Computed properties of K2ZnCoH6 (P-3m1)

This crystal was derived from K2CuCoH6 (C2/m; itself a constructed crystal) by replacing Cu by Zn.

Method
Our DFT code relaxed the cell in r2SCAN, with our DFT code's soft PAW datasets, plane waves to 500 eV, Gaussian smearing of 0.1 eV. That geometry also served for rev-vdW-DF2+SOC (VASP). A copy was also relaxed with the hybrid HSE06 (our DFT code) and PBEsol (our DFT code).

Computing times, on virtual CPUs of a shared AMD EPYC server
Method | k-points | One run
r2SCAN (our DFT code) | 6×6×7 | 61 s on 1 CPU
r2SCAN (VASP) | 6×6×7 | not given
PBEsol (our DFT code) | 6×6×7 | 35 s on 1 CPU
rev-vdW-DF2+SOC (VASP) | 6×6×7 | not given
r2SCAN+rVV10 (VASP) | 6×6×7 | not given
N12-SX (VASP) | 4×4×4 | not given
HSE06 (our DFT code) | 6×6×7 | 56 s on 6 CPUs
PBEsol+DMFT (w2dynamics) | 8×8×8 | not given
One run is the wall time to compute the 10-atom cell from scratch, at fixed geometry with those k-points, plus any analysis of its bands, orbitals and charges, which differs between methods. DMFT's k-points and times are for primitive cells, which can have fewer atoms, and one run covers its bands and all the iterations of its loop.

r2SCAN tends to overstate a metal's moments. HSE06 tends to make a metal's bands too wide and its moments too large, so a GGA is often nearer to measurement. The density of states is a broadened average over interpolated bands, and can be 20% or more from the value at the Fermi level itself. The spins were started parallel, and another order may lie lower.

Structure
data_K2ZnCoH6
_symmetry_space_group_name_H-M 'P-3m1'
_symmetry_Int_Tables_number 164
_cell_length_a 5.673
_cell_length_b 5.673
_cell_length_c 4.585
_cell_angle_alpha 90
_cell_angle_beta 90
_cell_angle_gamma 120
loop_
_atom_site_label
_atom_site_fract_x
_atom_site_fract_y
_atom_site_fract_z
H1 0.135 0.2701 0.2073
K1 0.6667 0.3333 0.2328
Co1 0 0 0
Zn1 0 0 0.5

Properties
Formation energy (eV/atom): r2SCAN gives −0.220, HSE06 gives −0.194, PBEsol gives −0.216
Spin moment per atom (μB): r2SCAN gives 0.10, HSE06 gives 0.10, PBEsol gives 0.04, rev-vdW-DF2+SOC gives 0.06
Volume per atom (Å³): r2SCAN gives 12.78, HSE06 gives 13.09, PBEsol gives 12.67
Bulk modulus (GPa): r2SCAN gives 31, PBEsol gives 29
Density of states at E_F (states/eV per atom): r2SCAN gives 0.14, HSE06 gives 0.11, PBEsol gives 0.28, rev-vdW-DF2+SOC gives 0.27
Shear modulus (GPa): r2SCAN gives 19, PBEsol gives 18

It has no band gap in r2SCAN. It has none in HSE06 either. Dynamical mean-field theory (PBEsol+DMFT in w2dynamics; U = 7.3 eV and J = 0.88 eV on Co d) describes the paramagnet at 600 K. Such results depend on U and J. The paramagnet is a Fermi liquid. It has a mass enhancement of 1.4 and no large unscreened d moment.

Stability
At 0 K, PBEsol finds no imaginary vibration at the zone centre, though HSE06 finds it unstable, with imaginary vibration at the zone centre (down to 906i cm⁻¹).